Relaxed structures from a DFT study of the C2/m CuAl(010) / 4 atomic planes of hcp Ru(0001) / C2/m CuAl(010) junction

They can include metastable forms and reference structures, such as a clean host or a free molecule. Learned potentials proposed many of the starting structures, and made any amorphous part.

One of the parted halves (26 Al, 26 Cu and 44 Ru atoms), relaxed in r2SCAN with the first 20 atoms held:
96
Lattice="6.9545 0 0 0.1739 9.7942 0 0 0 41" pbc="T T F"
Cu 3.477 0 6.5
Cu 1.158 1.069 6.5
Al 5.637 1.525 6.5
Cu 3.407 2.52 6.5
Al 0.905 3.695 6.5
Al 3.564 4.897 6.5
Al 6.223 6.099 6.5
Cu 3.722 7.274 6.5
Al 1.492 8.27 6.5
Cu 5.971 8.726 6.5
Al 0 0 8.527
Al 2.659 1.202 8.527
Cu 0.157 2.377 8.527
Al 4.882 3.372 8.527
Cu 2.406 3.829 8.527
Cu 0.087 4.897 8.527
Cu 4.722 5.966 8.527
Al 2.246 6.422 8.527
Cu 6.971 7.417 8.527
Al 4.469 8.592 8.527
Al 5.632 1.516 10.356
Cu 1.119 1.055 10.521
Al 3.549 4.899 10.55
Al 1.46 8.268 10.547
Cu 3.378 2.507 10.627
Al 0.949 3.683 10.607
Al 6.224 6.064 10.57
Cu 3.718 7.274 10.552
Cu 5.917 8.704 10.569
Cu 3.608 9.784 10.584
Al 4.985 3.489 12.418
Cu 4.705 1.03 12.545
Al 2.298 6.482 12.521
Al 2.334 1.202 12.606
Cu 0.123 2.357 12.61
Cu 4.779 5.937 12.64
Cu 6.951 7.393 12.581
Al 7.093 9.73 12.563
Cu 2.516 3.898 12.719
Cu 0.181 4.92 12.663
Al 4.409 8.438 12.653
Cu 3.281 0.022 14.625
Cu 0.78 0.91 14.68
Cu 1.821 5.418 14.692
Cu 3.785 7.183 14.665
Al 1.453 8.161 14.742
Cu 5.911 8.898 14.652
Al 5.235 1.645 14.84
Al 0.093 3.608 14.822
Al 4.257 4.648 14.795
Al 6.325 6.361 14.786
Al 2.608 2.578 14.899
Ru 5.466 3.299 16.817
Ru 6.12 0.567 16.91
Ru 3.586 1.463 16.908
Ru 1.034 2.372 16.904
Ru 2.931 4.193 16.898
Ru 0.452 5.091 16.895
Ru 4.883 5.983 16.883
Ru 2.388 6.839 16.886
Ru 6.834 7.759 16.889
Ru 4.328 8.629 16.887
Ru 1.838 9.538 16.895
Ru 3.157 0.002 19.017
Ru 0.644 0.894 19.032
Ru 5.087 1.795 18.987
Ru 2.561 2.681 18.996
Ru 6.986 3.58 18.985
Ru 4.477 4.468 18.984
Ru 1.961 5.365 19.011
Ru 6.407 6.253 18.996
Ru 3.895 7.145 19
Ru 1.392 8.03 18.992
Ru 5.83 8.911 19.014
Ru 6.092 0.608 21.144
Ru 3.583 1.501 21.14
Ru 1.063 2.393 21.143
Ru 5.503 3.281 21.13
Ru 2.994 4.166 21.137
Ru 0.475 5.058 21.135
Ru 4.92 5.948 21.137
Ru 2.406 6.841 21.143
Ru 6.853 7.729 21.143
Ru 4.34 8.615 21.148
Ru 1.83 9.506 21.151
Ru 3.168 0.004 23.214
Ru 0.653 0.895 23.21
Ru 5.095 1.789 23.206
Ru 2.579 2.676 23.203
Ru 0.064 3.567 23.204
Ru 4.508 4.452 23.203
Ru 1.993 5.344 23.205
Ru 6.431 6.235 23.206
Ru 3.921 7.128 23.212
Ru 1.408 8.017 23.216
Ru 5.851 8.907 23.215

One of the parted halves (25 Al and 25 Cu atoms), relaxed in r2SCAN with the first 20 atoms held:
50
Lattice="6.9545 0 0 0.1739 9.7942 0 0 0 41" pbc="T T F"
Al 3.309 0.446 31.594
Cu 0.833 0.902 31.594
Cu 5.468 1.971 31.594
Cu 3.149 3.039 31.594
Al 0.673 3.495 31.594
Cu 5.398 4.491 31.594
Al 2.896 5.665 31.594
Al 5.555 6.868 31.594
Al 1.26 8.07 31.594
Cu 5.713 9.245 31.594
Al 6.287 0.768 33.621
Al 1.991 1.971 33.621
Al 4.65 3.173 33.621
Cu 2.149 4.348 33.621
Al 6.873 5.343 33.621
Cu 4.398 5.799 33.621
Cu 2.078 6.868 33.621
Cu 6.713 7.936 33.621
Al 4.237 8.393 33.621
Cu 2.008 9.388 33.621
Al 6.295 0.733 25.447
Al 1.991 1.971 25.439
Al 4.642 3.209 25.447
Cu 4.46 5.795 25.519
Cu 2.078 6.868 25.498
Cu 6.65 7.94 25.519
Cu 2.288 4.36 25.562
Al 6.956 5.387 25.558
Al 4.154 8.349 25.558
Cu 1.868 9.376 25.563
Al 3.276 0.465 27.468
Cu 5.468 1.971 27.508
Al 0.706 3.475 27.468
Al 2.941 5.694 27.521
Al 5.555 6.868 27.532
Al 1.215 8.041 27.521
Cu 0.792 0.907 27.58
Cu 3.189 3.034 27.58
Cu 5.424 4.473 27.568
Cu 5.687 9.262 27.569
Al 6.279 0.767 29.575
Al 1.991 1.971 29.559
Al 4.657 3.175 29.575
Cu 2.178 4.354 29.555
Al 6.894 5.339 29.552
Cu 4.408 5.8 29.569
Cu 2.078 6.867 29.556
Cu 6.702 7.935 29.569
Al 4.216 8.396 29.552
Cu 1.978 9.382 29.555
